Relaxed structures from a DFT study of S at the coincidence interface of Ir(111) with Ti(0001)

They can include metastable forms and reference structures, such as a clean host or a free molecule. Learned potentials proposed many of the starting structures, and made any amorphous part.

A periodic cell (Ir95STi52), relaxed in r2SCAN with the first 29 atoms held:
148
Lattice="10.8748 0 0 -5.4374 9.4178 0 -5.4374 3.1393 22.3239" pbc="T T T"
Ti -0.002 6.284 19.04
Ti -1.006 3.312 19.089
Ti 2.098 4.224 19.104
Ti -5.723 4.814 19.077
Ti -2.835 5.494 19.104
Ti 3.073 6.9 19.089
Ti -4.778 7.693 19.085
Ti -2.073 8.639 19.089
Ti 0.731 9.132 19.104
Ti -7.268 9.715 19.085
Ti -4.272 10.86 19.085
Ti -1.306 11.481 19.077
Ti -9.289 11.973 19.077
Ir 2.733 3.051 21.202
Ir 5.435 3.144 21.175
Ir -2.685 3.217 21.197
Ir 0.084 3.154 21.236
Ir -4.169 5.532 21.202
Ir -1.327 5.504 21.198
Ir 1.336 5.526 21.198
Ir 3.996 5.493 21.197
Ir -2.755 7.774 21.236
Ir -0.015 7.821 21.198
Ir 2.666 7.923 21.236
Ir -1.316 10.141 21.197
Ir 1.43 10.268 21.202
Ir -5.53 7.881 21.323
Ir -4.059 10.115 21.323
Ir -6.73 10.272 21.323
Ir -0.033 1.566 1.163
Ir 2.685 1.583 1.17
Ir 5.444 1.575 1.17
Ir 8.143 1.557 1.169
Ir -1.415 3.922 1.195
Ir 1.306 3.916 1.195
Ir 4.053 3.91 1.172
Ir 6.771 3.949 1.171
Ir 2.733 6.25 1.2
Ir -2.725 6.327 1.195
Ir -0.011 6.284 1.23
Ir 5.437 6.294 1.173
Ir 1.375 8.61 1.194
Ir 4.074 8.625 1.18
Ir -4.095 8.66 1.168
Ir -1.361 8.68 1.196
Ir 1.332 0.804 3.382
Ir 4.058 0.806 3.392
Ir 6.778 0.787 3.391
Ir 9.494 0.79 3.383
Ir -0.041 3.131 3.384
Ir 2.692 3.148 3.4
Ir 5.414 3.145 3.396
Ir 8.124 3.138 3.394
Ir -1.392 5.5 3.391
Ir 1.341 5.488 3.407
Ir 4.069 5.489 3.398
Ir 6.778 5.504 3.397
Ir 2.722 7.844 3.381
Ir -2.746 7.878 3.382
Ir -0.018 7.86 3.401
Ir 5.427 7.856 3.39
Ir -1.388 2.352 5.601
Ir 1.327 2.356 5.609
Ir 4.059 2.356 5.612
Ir 6.78 2.37 5.614
Ir -2.775 4.714 5.593
Ir -0.014 4.708 5.608
Ir 2.688 4.709 5.63
Ir 5.404 4.715 5.617
Ir -4.131 7.081 5.597
Ir -1.387 7.093 5.599
Ir 1.379 7.092 5.595
Ir 4.045 7.068 5.608
Ir -5.467 9.428 5.605
Ir -2.748 9.425 5.587
Ir 0.002 9.433 5.608
Ir 2.707 9.428 5.599
S -0.496 6.04 7.491
Ir -0.052 1.579 7.84
Ir 2.705 1.565 7.828
Ir 5.437 1.589 7.831
Ir 8.123 1.586 7.836
Ir 1.378 3.845 7.84
Ir -1.432 3.917 7.838
Ir 4.046 3.911 7.843
Ir 6.735 3.935 7.834
Ir 2.687 6.239 7.814
Ir -2.832 6.315 7.811
Ir 5.364 6.272 7.833
Ir 4.046 8.613 7.83
Ir -4.114 8.655 7.827
Ir -1.393 8.733 7.781
Ir 1.379 8.673 7.788
Ir -0.016 7.713 9.797
Ir 1.202 5.449 10.021
Ir -2.71 7.912 10.049
Ir -0.11 3.137 10.12
Ir -2.777 3.169 10.118
Ir 3.962 5.428 10.144
Ir -4.184 5.549 10.123
Ir 2.66 7.769 10.081
Ir -5.476 7.877 10.125
Ir -6.815 10.174 10.135
Ir -4.143 10.193 10.145
Ir -1.3 10.17 10.107
Ir 1.396 10.151 10.144
Ir 2.673 3.046 10.158
Ir 5.41 3.136 10.16
Ir -1.471 5.557 10.189
Ti -0.487 8.088 12.082
Ti -2.022 2.085 12.242
Ti 1.971 5.921 12.203
Ti 4.809 6.536 12.222
Ti -3.236 7.037 12.239
Ti -2.544 10.185 12.235
Ti 1.046 2.94 12.25
Ti 3.901 3.704 12.272
Ti -4.051 4.231 12.252
Ti -1.042 4.909 12.348
Ti 2.54 8.793 12.273
Ti -5.36 9.414 12.287
Ti 0.36 10.92 12.252
Ti 0.117 6.357 14.447
Ti -3.696 2.615 14.513
Ti 2.112 4.16 14.5
Ti 5.131 4.849 14.498
Ti -2.861 5.534 14.539
Ti 3.076 7.006 14.528
Ti -4.897 7.749 14.544
Ti -2.021 8.461 14.483
Ti 0.86 9.162 14.48
Ti -1.244 11.374 14.518
Ti -0.775 3.289 14.568
Ti -7.044 9.872 14.565
Ti -4.138 10.646 14.562
Ti 0.889 2.96 16.808
Ti 3.784 3.688 16.825
Ti -4.112 4.316 16.835
Ti -1.175 5.055 16.757
Ti 1.711 5.84 16.778
Ti -6.188 6.553 16.825
Ti -3.253 7.226 16.798
Ti -0.425 7.965 16.765
Ti 2.466 8.67 16.791
Ti -2.521 10.14 16.822
Ti 0.407 10.837 16.828
Ti -7.503 11.547 16.837
Ti -5.418 9.422 16.87

A periodic cell (Ir95STi52), relaxed in r2SCAN with the first 29 atoms held:
148
Lattice="10.8748 0 0 -5.4374 9.4178 0 -5.4374 3.1393 22.3239" pbc="T T T"
Ti -0.002 6.284 19.04
Ti -1.006 3.312 19.089
Ti 2.098 4.224 19.104
Ti -5.723 4.814 19.077
Ti -2.835 5.494 19.104
Ti 3.073 6.9 19.089
Ti -4.778 7.693 19.085
Ti -2.073 8.639 19.089
Ti 0.731 9.132 19.104
Ti -7.268 9.715 19.085
Ti -4.272 10.86 19.085
Ti -1.306 11.481 19.077
Ti -9.289 11.973 19.077
Ir 2.733 3.051 21.202
Ir 5.435 3.144 21.175
Ir -2.685 3.217 21.197
Ir 0.084 3.154 21.236
Ir -4.169 5.532 21.202
Ir -1.327 5.504 21.198
Ir 1.336 5.526 21.198
Ir 3.996 5.493 21.197
Ir -2.755 7.774 21.236
Ir -0.015 7.821 21.198
Ir 2.666 7.923 21.236
Ir -1.316 10.141 21.197
Ir 1.43 10.268 21.202
Ir -5.53 7.881 21.323
Ir -4.059 10.115 21.323
Ir -6.73 10.272 21.323
Ir -0.033 1.6 1.17
Ir 2.686 1.615 1.183
Ir 5.448 1.604 1.17
Ir 8.147 1.59 1.171
Ir 4.058 3.944 1.169
Ir -1.415 3.956 1.196
Ir 1.307 3.951 1.193
Ir 6.774 3.981 1.168
Ir -0.013 6.316 1.23
Ir 2.737 6.287 1.199
Ir 5.44 6.329 1.173
Ir -2.723 6.359 1.197
Ir 1.382 8.642 1.198
Ir -4.09 8.691 1.176
Ir -1.359 8.706 1.201
Ir 4.084 8.662 1.176
Ir 6.782 0.838 3.389
Ir 9.492 0.837 3.385
Ir 1.335 0.854 3.388
Ir 4.064 0.859 3.392
Ir -0.036 3.195 3.388
Ir 2.697 3.205 3.39
Ir 5.419 3.2 3.391
Ir 8.125 3.194 3.396
Ir 1.344 5.545 3.404
Ir 4.073 5.544 3.393
Ir -1.387 5.551 3.405
Ir 6.78 5.555 3.402
Ir -2.735 7.921 3.397
Ir -0.012 7.907 3.404
Ir 2.716 7.89 3.403
Ir 5.425 7.903 3.393
Ir -1.376 2.432 5.6
Ir 1.339 2.434 5.598
Ir 4.051 2.427 5.608
Ir 6.777 2.431 5.6
Ir -2.755 4.792 5.614
Ir -0.026 4.793 5.609
Ir 2.692 4.771 5.606
Ir 5.401 4.78 5.62
Ir -4.119 7.142 5.617
Ir 1.344 7.137 5.617
Ir 4.046 7.132 5.626
Ir -1.393 7.151 5.606
Ir -5.452 9.499 5.586
Ir -2.75 9.5 5.596
Ir -0.023 9.503 5.584
Ir 2.711 9.489 5.601
Ir -0.029 1.675 7.798
Ir 2.692 1.683 7.824
Ir 5.428 1.681 7.801
Ir 8.142 1.675 7.797
Ir -1.409 4.042 7.81
Ir 1.31 4.027 7.831
Ir 4.043 4.011 7.828
Ir 6.763 4.015 7.842
Ir 5.387 6.342 7.836
Ir -2.776 6.38 7.826
Ir -0.041 6.394 7.802
Ir -4.108 8.729 7.823
Ir 1.377 8.742 7.806
Ir -1.388 8.76 7.781
Ir 2.669 6.383 7.911
Ir 4.048 8.692 7.862
Ir -0.018 8.036 9.947
Ir -6.784 10.31 10.007
Ir 1.393 10.325 10.02
Ir 2.617 3.232 10.104
Ir -2.735 3.283 10.146
Ir -0.064 3.255 10.116
Ir 1.229 5.638 10.103
Ir 3.979 5.555 10.14
Ir -1.436 5.696 10.073
Ir -5.454 7.94 10.072
Ir -2.732 8.035 10.099
Ir -4.137 10.309 10.143
Ir -1.375 10.312 10.078
Ir 5.395 3.222 10.165
Ir -4.171 5.609 10.156
Ti 2.702 7.999 10.167
Ti -0.489 7.35 12.147
Ti 1.027 2.721 12.25
Ti -4.115 4.051 12.243
Ti -1.205 4.512 12.205
Ti -3.25 6.912 12.226
Ti -5.472 9.248 12.224
Ti -2.56 9.868 12.24
Ti 0.226 10.635 12.183
Ti -7.777 11.07 12.167
Ti 3.875 3.548 12.252
Ti 4.849 6.433 12.27
Ti 1.985 5.774 12.364
S 3.015 8.174 12.756
Ti 1.059 8.767 14.31
Ti -3.727 2.401 14.486
Ti -0.878 3.025 14.476
Ti 2.089 3.906 14.544
Ti 5.127 4.691 14.503
Ti -2.832 5.341 14.484
Ti 0.017 5.964 14.473
Ti -1.906 8.316 14.495
Ti -4.155 10.414 14.531
Ti -1.271 11.198 14.52
Ti -4.758 7.595 14.57
Ti -7.056 9.673 14.643
Ti 3.086 6.686 14.749
Ti -0.377 7.908 16.743
Ti 0.847 2.849 16.786
Ti 3.79 3.647 16.817
Ti -4.116 4.236 16.823
Ti -1.203 4.923 16.774
Ti 1.656 5.708 16.809
Ti -6.099 6.459 16.846
Ti -3.184 7.124 16.788
Ti 2.413 8.604 16.786
Ti -2.56 10.068 16.818
Ti 0.406 10.681 16.77
Ti -7.494 11.482 16.835
Ti -5.398 9.332 16.872

A slab (Ir96STi52, net moment 12.6 μB), relaxed in r2SCAN with the first 29 atoms held:
149
Lattice="10.8748 0 0 -5.4374 9.4178 0 0 0 33.02" pbc="T T F"
Ti -0.003 6.283 13.247
Ti 9.043 0.296 13.292
Ti 1.164 1.442 13.292
Ti 4.13 2.063 13.284
Ti 7.022 2.554 13.284
Ti -1.007 3.311 13.296
Ti 2.098 4.223 13.311
Ti 5.151 4.813 13.284
Ti -2.836 5.494 13.311
Ti 3.072 6.899 13.296
Ti 6.096 7.692 13.292
Ti -2.074 8.638 13.296
Ti 0.731 9.131 13.311
Ir 4.12 0.722 15.404
Ir 6.867 0.849 15.409
Ir 2.732 3.05 15.409
Ir 5.435 3.143 15.382
Ir 0.083 3.153 15.443
Ir 8.189 3.216 15.404
Ir -1.328 5.503 15.405
Ir 1.335 5.525 15.405
Ir 3.995 5.492 15.404
Ir 6.705 5.531 15.409
Ir -2.756 7.773 15.443
Ir -0.016 7.82 15.405
Ir 2.665 7.922 15.443
Ir 1.378 0.697 15.53
Ir 9.582 0.853 15.53
Ir 5.344 7.88 15.53
S 6.273 6.02 4.828
Ti -3.324 7.267 6.43
Ti 2.91 0.737 6.536
Ti 5.844 1.457 6.542
Ti 8.762 2.152 6.538
Ti 0.827 2.898 6.498
Ti 6.702 4.319 6.464
Ti 1.68 5.816 6.516
Ti 4.588 6.542 6.454
Ti -0.433 7.98 6.515
Ti 2.513 8.686 6.512
Ti -0.01 0.056 6.566
Ti 3.732 3.608 6.582
Ti -1.206 5.047 6.556
Ti -2.943 5.584 8.642
Ti 9.176 0.454 8.697
Ti 1.253 1.249 8.697
Ti 4.179 1.912 8.701
Ti 7.104 2.672 8.69
Ti -0.845 3.337 8.676
Ti 2.023 4.117 8.672
Ti 5.038 4.865 8.664
Ti 0.013 6.308 8.67
Ti 2.952 6.992 8.669
Ti 5.886 7.73 8.656
Ti -2.108 8.456 8.665
Ti 0.852 9.165 8.66
Ti 2.877 0.744 11.044
Ti 5.819 1.422 11.05
Ti 8.782 2.125 11.043
Ti 0.835 2.972 11.021
Ti 3.756 3.68 11.038
Ti 6.732 4.335 11.037
Ti -1.246 5.038 10.988
Ti 1.697 5.833 11.003
Ti 4.643 6.56 11.027
Ti -3.292 7.208 11
Ti -0.465 7.984 10.999
Ti 2.438 8.657 11.016
Ti 0 0.001 11.069
Ir 5.451 0.018 17.704
Ir 8.162 0.047 17.727
Ir 1.389 2.331 17.728
Ir 4.093 2.348 17.708
Ir -1.35 2.399 17.729
Ir 6.795 2.38 17.708
Ir 0.018 4.713 17.701
Ir 2.72 4.694 17.704
Ir 5.417 4.704 17.708
Ir 8.135 4.721 17.704
Ir -1.373 7.051 17.701
Ir 1.348 7.086 17.701
Ir 4.036 7.059 17.729
Ir 6.754 7.054 17.727
Ir -2.692 9.392 17.729
Ir -0.002 0.004 17.759
Ir 0.004 1.578 19.936
Ir 2.73 1.56 19.927
Ir 5.446 1.573 19.921
Ir 8.162 1.592 19.927
Ir -1.358 3.944 19.923
Ir 1.359 3.922 19.924
Ir 4.072 3.922 19.92
Ir 6.793 3.938 19.921
Ir -2.725 6.287 19.924
Ir -0.001 6.284 19.921
Ir 2.704 6.277 19.923
Ir 5.418 6.28 19.927
Ir -4.077 8.632 19.936
Ir -1.347 8.629 19.923
Ir 1.365 8.641 19.924
Ir 4.072 8.64 19.936
Ir 4.08 0.79 22.147
Ir 6.796 0.789 22.147
Ir 2.718 3.144 22.148
Ir 5.436 3.144 22.142
Ir 8.154 3.147 22.147
Ir 4.076 5.496 22.147
Ir 6.796 5.499 22.148
Ir 1.361 0.789 22.152
Ir 9.513 0.792 22.152
Ir -0.001 3.147 22.151
Ir -1.36 5.499 22.151
Ir 1.358 5.499 22.151
Ir -2.716 7.851 22.152
Ir -0.001 7.852 22.151
Ir 2.715 7.851 22.152
Ir 5.435 7.85 22.152
Ir -0.001 0.005 24.358
Ir 2.72 0.004 24.358
Ir 5.439 0.005 24.359
Ir 8.155 0.006 24.359
Ir -1.361 2.362 24.358
Ir 1.359 2.359 24.359
Ir 4.079 2.358 24.357
Ir 6.796 2.361 24.357
Ir -2.721 4.715 24.359
Ir -0.001 4.715 24.361
Ir 2.717 4.712 24.359
Ir 5.435 4.713 24.357
Ir -4.08 7.068 24.359
Ir -1.359 7.068 24.361
Ir 1.358 7.067 24.361
Ir 4.076 7.067 24.358
Ir 0 1.574 26.53
Ir 2.719 1.574 26.529
Ir 5.44 1.575 26.529
Ir 8.157 1.574 26.529
Ir -1.361 3.93 26.531
Ir 1.357 3.928 26.531
Ir 4.078 3.927 26.529
Ir 6.796 3.93 26.529
Ir -2.719 6.286 26.532
Ir 0 6.284 26.532
Ir 2.72 6.281 26.531
Ir 5.437 6.284 26.529
Ir -4.078 8.638 26.529
Ir -1.358 8.64 26.531
Ir 1.362 8.637 26.532
Ir 4.078 8.637 26.53

A slab (Ir96STi52, net moment 12.6 μB), relaxed in r2SCAN with the first 29 atoms held:
149
Lattice="10.8748 0 0 -5.4374 9.4178 0 0 0 33.02" pbc="T T F"
Ti -0.003 6.283 13.247
Ti 9.043 0.296 13.292
Ti 1.164 1.442 13.292
Ti 4.13 2.063 13.284
Ti 7.022 2.554 13.284
Ti -1.007 3.311 13.296
Ti 2.098 4.223 13.311
Ti 5.151 4.813 13.284
Ti -2.836 5.494 13.311
Ti 3.072 6.899 13.296
Ti 6.096 7.692 13.292
Ti -2.074 8.638 13.296
Ti 0.731 9.131 13.311
Ir 4.12 0.722 15.404
Ir 6.867 0.849 15.409
Ir 2.732 3.05 15.409
Ir 5.435 3.143 15.382
Ir 0.083 3.153 15.443
Ir 8.189 3.216 15.404
Ir -1.328 5.503 15.405
Ir 1.335 5.525 15.405
Ir 3.995 5.492 15.404
Ir 6.705 5.531 15.409
Ir -2.756 7.773 15.443
Ir -0.016 7.82 15.405
Ir 2.665 7.922 15.443
Ir 1.378 0.697 15.53
Ir 9.582 0.853 15.53
Ir 5.344 7.88 15.53
S 3.367 5.324 4.828
Ti 1.655 5.827 6.427
Ti 2.91 0.753 6.54
Ti 5.826 1.458 6.543
Ti 8.777 2.159 6.529
Ti 3.771 3.613 6.462
Ti -1.248 5.082 6.511
Ti 4.64 6.546 6.46
Ti -3.354 7.264 6.508
Ti -0.432 7.972 6.511
Ti -5.437 9.416 6.527
Ti 0.785 2.879 6.56
Ti 6.748 4.323 6.585
Ti 2.505 8.75 6.555
Ti 2.085 4.136 8.638
Ti 2.942 6.98 8.641
Ti 9.238 0.485 8.7
Ti 1.232 1.202 8.699
Ti 4.16 1.962 8.691
Ti 7.118 2.606 8.703
Ti -0.9 3.408 8.68
Ti 5.005 4.847 8.666
Ti -2.905 5.616 8.673
Ti 0.021 6.279 8.654
Ti 5.863 7.74 8.685
Ti -2.092 8.471 8.661
Ti 0.816 9.168 8.673
Ti 2.88 0.751 11.042
Ti 8.791 2.123 11.047
Ti 0.838 2.979 11.003
Ti 3.753 3.683 11.036
Ti 6.738 4.332 11.038
Ti -1.24 5.049 11.003
Ti 1.694 5.832 10.983
Ti 4.635 6.556 11.027
Ti -3.295 7.218 11.016
Ti -0.462 7.972 10.999
Ti 2.443 8.664 11.006
Ti 10.874 -0.001 11.081
Ti 5.806 1.424 11.052
Ir 5.451 0.017 17.704
Ir 8.162 0.047 17.727
Ir 1.389 2.331 17.727
Ir 4.093 2.348 17.707
Ir -1.35 2.399 17.729
Ir 6.795 2.379 17.708
Ir 0.018 4.713 17.701
Ir 2.72 4.694 17.704
Ir 5.417 4.704 17.707
Ir 8.135 4.721 17.704
Ir -1.373 7.051 17.701
Ir 1.348 7.086 17.701
Ir 4.036 7.058 17.729
Ir 6.754 7.054 17.727
Ir -2.692 9.392 17.729
Ir -0.002 0.004 17.759
Ir 0.003 1.578 19.936
Ir 2.73 1.56 19.926
Ir 5.445 1.572 19.921
Ir 8.161 1.592 19.927
Ir -1.359 3.944 19.923
Ir 1.359 3.922 19.924
Ir 4.071 3.921 19.92
Ir 6.792 3.937 19.921
Ir -2.726 6.286 19.924
Ir -0.001 6.283 19.921
Ir 2.703 6.276 19.923
Ir 5.418 6.28 19.927
Ir -4.077 8.632 19.936
Ir -1.348 8.629 19.923
Ir 1.365 8.64 19.924
Ir 4.071 8.639 19.936
Ir 4.08 0.789 22.147
Ir 6.796 0.789 22.147
Ir 2.717 3.143 22.148
Ir 5.436 3.143 22.141
Ir 8.153 3.146 22.147
Ir 4.076 5.495 22.147
Ir 6.795 5.498 22.147
Ir 1.361 0.788 22.151
Ir 9.513 0.791 22.152
Ir -0.001 3.147 22.151
Ir -1.36 5.498 22.151
Ir 1.357 5.498 22.151
Ir 5.435 7.85 22.152
Ir -2.716 7.85 22.151
Ir -0.001 7.852 22.151
Ir 2.714 7.85 22.152
Ir -0.001 0.005 24.358
Ir 2.72 0.003 24.358
Ir 5.438 0.004 24.359
Ir 8.155 0.005 24.359
Ir -1.361 2.361 24.358
Ir 1.359 2.358 24.359
Ir 4.078 2.358 24.357
Ir 6.795 2.361 24.357
Ir -2.721 4.715 24.359
Ir -0.002 4.714 24.361
Ir 2.717 4.711 24.359
Ir 5.434 4.712 24.357
Ir -4.08 7.067 24.359
Ir -1.359 7.067 24.361
Ir 1.358 7.067 24.361
Ir 4.075 7.066 24.358
Ir 0 1.574 26.53
Ir 2.718 1.573 26.529
Ir 5.439 1.574 26.529
Ir 8.157 1.574 26.529
Ir -1.362 3.929 26.531
Ir 1.357 3.927 26.531
Ir 4.077 3.926 26.529
Ir 6.795 3.93 26.529
Ir -2.719 6.286 26.532
Ir -0.001 6.283 26.532
Ir 2.719 6.28 26.531
Ir 5.436 6.283 26.529
Ir -4.078 8.637 26.529
Ir -1.359 8.639 26.531
Ir 1.361 8.636 26.532
Ir 4.078 8.637 26.53

A slab (Ir96STi52, net moment 12.9 μB), relaxed in r2SCAN with the first 29 atoms held:
149
Lattice="10.8748 0 0 -5.4374 9.4178 0 0 0 33.02" pbc="T T F"
Ti -0.003 6.283 13.247
Ti 9.043 0.296 13.292
Ti 1.164 1.442 13.292
Ti 4.13 2.063 13.284
Ti 7.022 2.554 13.284
Ti -1.007 3.311 13.296
Ti 2.098 4.223 13.311
Ti 5.151 4.813 13.284
Ti -2.836 5.494 13.311
Ti 3.072 6.899 13.296
Ti 6.096 7.692 13.292
Ti -2.074 8.638 13.296
Ti 0.731 9.131 13.311
Ir 4.12 0.722 15.404
Ir 6.867 0.849 15.409
Ir 2.732 3.05 15.409
Ir 5.435 3.143 15.382
Ir 0.083 3.153 15.443
Ir 8.189 3.216 15.404
Ir -1.328 5.503 15.405
Ir 1.335 5.525 15.405
Ir 3.995 5.492 15.404
Ir 6.705 5.531 15.409
Ir -2.756 7.773 15.443
Ir -0.016 7.82 15.405
Ir 2.665 7.922 15.443
Ir 1.378 0.697 15.53
Ir 9.582 0.853 15.53
Ir 5.344 7.88 15.53
S 5.794 7.753 4.727
Ti 4.652 6.533 6.446
Ti -3.387 7.254 6.382
Ti -5.402 9.405 6.437
Ti 5.842 1.443 6.497
Ti 8.824 2.166 6.514
Ti 0.796 2.909 6.514
Ti 3.755 3.664 6.527
Ti -1.239 5.097 6.509
Ti 1.698 5.773 6.512
Ti -0.437 7.939 6.494
Ti 2.448 8.747 6.613
Ti 2.951 0.793 6.657
Ti 6.682 4.27 6.658
Ti 9.264 0.474 8.688
Ti 1.173 1.237 8.703
Ti 4.251 2.02 8.701
Ti 7.155 2.535 8.696
Ti -0.887 3.417 8.668
Ti 2.062 4.063 8.664
Ti 4.973 4.878 8.711
Ti -2.912 5.624 8.655
Ti 0.037 6.291 8.654
Ti 2.958 6.973 8.661
Ti 5.892 7.751 8.679
Ti -2.113 8.399 8.659
Ti 0.731 9.181 8.675
Ti 2.887 0.75 11.011
Ti 8.807 2.12 11.045
Ti 0.83 2.98 11.017
Ti 6.74 4.323 11.021
Ti -1.245 5.049 10.999
Ti 1.701 5.83 10.996
Ti 4.634 6.57 11.034
Ti -3.296 7.206 11.004
Ti -0.467 7.97 11.006
Ti 2.435 8.67 10.991
Ti 5.815 1.426 11.061
Ti 3.746 3.685 11.056
Ti -5.436 9.417 11.07
Ir 5.451 0.018 17.704
Ir 8.162 0.047 17.727
Ir 1.389 2.331 17.727
Ir 4.093 2.348 17.708
Ir -1.35 2.399 17.729
Ir 6.795 2.379 17.708
Ir 0.018 4.713 17.701
Ir 2.72 4.694 17.704
Ir 5.417 4.704 17.708
Ir 8.135 4.721 17.704
Ir -1.373 7.051 17.701
Ir 1.348 7.086 17.701
Ir 4.036 7.059 17.729
Ir 6.754 7.054 17.727
Ir -2.692 9.392 17.729
Ir -0.002 0.004 17.76
Ir 0.003 1.578 19.936
Ir 2.73 1.56 19.927
Ir 5.446 1.573 19.921
Ir 8.162 1.592 19.927
Ir -1.359 3.944 19.923
Ir 1.359 3.922 19.924
Ir 4.071 3.922 19.921
Ir 6.793 3.937 19.921
Ir -2.725 6.287 19.924
Ir -0.001 6.283 19.921
Ir 2.703 6.277 19.923
Ir 5.418 6.28 19.927
Ir -4.077 8.632 19.936
Ir -1.347 8.629 19.923
Ir 1.365 8.641 19.924
Ir 4.072 8.64 19.936
Ir 4.08 0.789 22.147
Ir 6.796 0.789 22.148
Ir 2.717 3.143 22.148
Ir 5.436 3.144 22.142
Ir 8.153 3.146 22.147
Ir 4.076 5.496 22.147
Ir 6.795 5.499 22.148
Ir 1.361 0.789 22.151
Ir 9.513 0.792 22.152
Ir -0.001 3.147 22.151
Ir -1.36 5.499 22.151
Ir 1.358 5.499 22.151
Ir -2.716 7.851 22.152
Ir -0.001 7.852 22.151
Ir 2.714 7.851 22.152
Ir 5.435 7.85 22.152
Ir -0.001 0.005 24.358
Ir 2.72 0.004 24.358
Ir 5.438 0.005 24.359
Ir 8.155 0.006 24.359
Ir -1.361 2.362 24.358
Ir 1.359 2.359 24.359
Ir 4.078 2.358 24.357
Ir 6.796 2.361 24.357
Ir -2.721 4.715 24.359
Ir -0.001 4.714 24.361
Ir 2.717 4.712 24.359
Ir 5.435 4.713 24.357
Ir -4.08 7.067 24.359
Ir -1.359 7.068 24.361
Ir 1.358 7.067 24.361
Ir 4.075 7.067 24.358
Ir 0 1.574 26.53
Ir 2.719 1.573 26.529
Ir 5.439 1.574 26.529
Ir 8.157 1.574 26.529
Ir -1.361 3.929 26.531
Ir 1.357 3.927 26.532
Ir 4.077 3.927 26.529
Ir 6.795 3.93 26.529
Ir -2.719 6.286 26.532
Ir 0 6.283 26.532
Ir 2.719 6.281 26.531
Ir 5.436 6.284 26.529
Ir -4.078 8.638 26.529
Ir -1.358 8.639 26.531
Ir 1.362 8.636 26.532
Ir 4.078 8.637 26.529

A slab (Ir96STi52, net moment 14.1 μB), relaxed in r2SCAN with the first 29 atoms held:
149
Lattice="10.8748 0 0 -5.4374 9.4178 0 0 0 33.02" pbc="T T F"
Ti -0.003 6.283 13.247
Ti 9.043 0.296 13.292
Ti 1.164 1.442 13.292
Ti 4.13 2.063 13.284
Ti 7.022 2.554 13.284
Ti -1.007 3.311 13.296
Ti 2.098 4.223 13.311
Ti 5.151 4.813 13.284
Ti -2.836 5.494 13.311
Ti 3.072 6.899 13.296
Ti 6.096 7.692 13.292
Ti -2.074 8.638 13.296
Ti 0.731 9.131 13.311
Ir 4.12 0.722 15.404
Ir 6.867 0.849 15.409
Ir 2.732 3.05 15.409
Ir 5.435 3.143 15.382
Ir 0.083 3.153 15.443
Ir 8.189 3.216 15.404
Ir -1.328 5.503 15.405
Ir 1.335 5.525 15.405
Ir 3.995 5.492 15.404
Ir 6.705 5.531 15.409
Ir -2.756 7.773 15.443
Ir -0.016 7.82 15.405
Ir 2.665 7.922 15.443
Ir 1.378 0.697 15.53
Ir 9.582 0.853 15.53
Ir 5.344 7.88 15.53
Ti -0.003 0.005 6.513
Ti 2.903 0.748 6.531
Ti 5.838 1.454 6.532
Ti 8.776 2.151 6.531
Ti 0.826 2.902 6.497
Ti 3.77 3.64 6.532
Ti 6.698 4.339 6.532
Ti -1.257 5.069 6.501
Ti 1.677 5.805 6.5
Ti 4.625 6.534 6.531
Ti -3.346 7.256 6.498
Ti -0.428 7.978 6.501
Ti 2.511 8.692 6.498
Ti -0.003 6.282 8.649
Ti 9.205 0.445 8.681
Ti 1.212 1.227 8.68
Ti 4.167 1.939 8.686
Ti 7.111 2.649 8.686
Ti -0.853 3.385 8.66
Ti 2.064 4.102 8.656
Ti 5.025 4.842 8.686
Ti -2.925 5.583 8.657
Ti 2.93 6.994 8.66
Ti 5.885 7.757 8.681
Ti -2.088 8.467 8.661
Ti 0.852 9.162 8.657
Ti 2.872 0.748 11.038
Ti 5.81 1.421 11.047
Ti 8.789 2.122 11.037
Ti 0.836 2.974 11.012
Ti 3.754 3.677 11.047
Ti 6.736 4.331 11.047
Ti -1.244 5.039 10.997
Ti 1.692 5.828 10.996
Ti 4.64 6.559 11.038
Ti -3.288 7.209 11.013
Ti -0.46 7.977 10.997
Ti 2.441 8.662 11.013
Ti 10.871 0.003 11.075
Ir 5.451 0.017 17.708
Ir 8.161 0.047 17.731
Ir 1.389 2.331 17.726
Ir 4.093 2.347 17.708
Ir -1.352 2.398 17.729
Ir 6.794 2.378 17.712
Ir 0.018 4.713 17.7
Ir 2.719 4.693 17.702
Ir 5.417 4.704 17.708
Ir 8.134 4.72 17.704
Ir -1.374 7.05 17.701
Ir 1.347 7.086 17.702
Ir 4.035 7.057 17.729
Ir 6.753 7.053 17.726
Ir -2.693 9.392 17.729
Ir -0.001 0.004 17.759
Ir 0.004 1.577 19.934
Ir 2.727 1.559 19.925
Ir 5.442 1.573 19.926
Ir 8.162 1.592 19.93
Ir -1.359 3.945 19.922
Ir 1.358 3.921 19.922
Ir 4.07 3.923 19.919
Ir 6.791 3.941 19.919
Ir -2.727 6.286 19.925
Ir -0.003 6.281 19.92
Ir 2.704 6.274 19.922
Ir 5.419 6.28 19.929
Ir -4.078 8.63 19.937
Ir -1.352 8.626 19.921
Ir 1.364 8.637 19.928
Ir 4.075 8.636 19.934
Ir 4.083 0.791 22.141
Ir 9.509 0.793 22.147
Ir -0.004 3.145 22.149
Ir 2.719 3.141 22.146
Ir 5.435 3.139 22.136
Ir 8.153 3.142 22.142
Ir 1.357 5.5 22.149
Ir 4.076 5.496 22.15
Ir 0.001 7.853 22.146
Ir 2.711 7.851 22.147
Ir 1.36 0.787 22.153
Ir 6.795 0.788 22.16
Ir -1.361 5.498 22.152
Ir 6.794 5.493 22.151
Ir -2.713 7.852 22.155
Ir 5.429 7.852 22.155
Ir 6.795 2.37 24.35
Ir -4.08 7.067 24.341
Ir 8.163 0 24.351
Ir -1.359 2.362 24.357
Ir 1.358 2.356 24.35
Ir 4.076 2.359 24.356
Ir -2.725 4.726 24.367
Ir -0.004 4.715 24.352
Ir 2.718 4.712 24.351
Ir 5.438 4.724 24.366
Ir -1.373 7.063 24.37
Ir 1.357 7.064 24.361
Ir 4.086 7.063 24.368
Ir -5.429 9.413 24.367
Ir -2.727 9.412 24.367
Ir -0.01 9.416 24.352
Ir -0.004 1.584 26.526
Ir 2.72 1.585 26.526
Ir 5.44 1.573 26.522
Ir 8.154 1.573 26.523
Ir -1.352 3.922 26.527
Ir 1.358 3.926 26.527
Ir 4.069 3.918 26.526
Ir 6.795 3.887 26.519
Ir 0.01 6.277 26.528
Ir 2.708 6.278 26.527
Ir 1.361 8.638 26.525
Ir -1.323 8.659 26.521
Ir 4.04 8.659 26.52
Ir -2.681 6.259 26.619
Ir 5.398 6.261 26.616
Ir -4.078 8.683 26.615
S -4.08 7.07 28.238
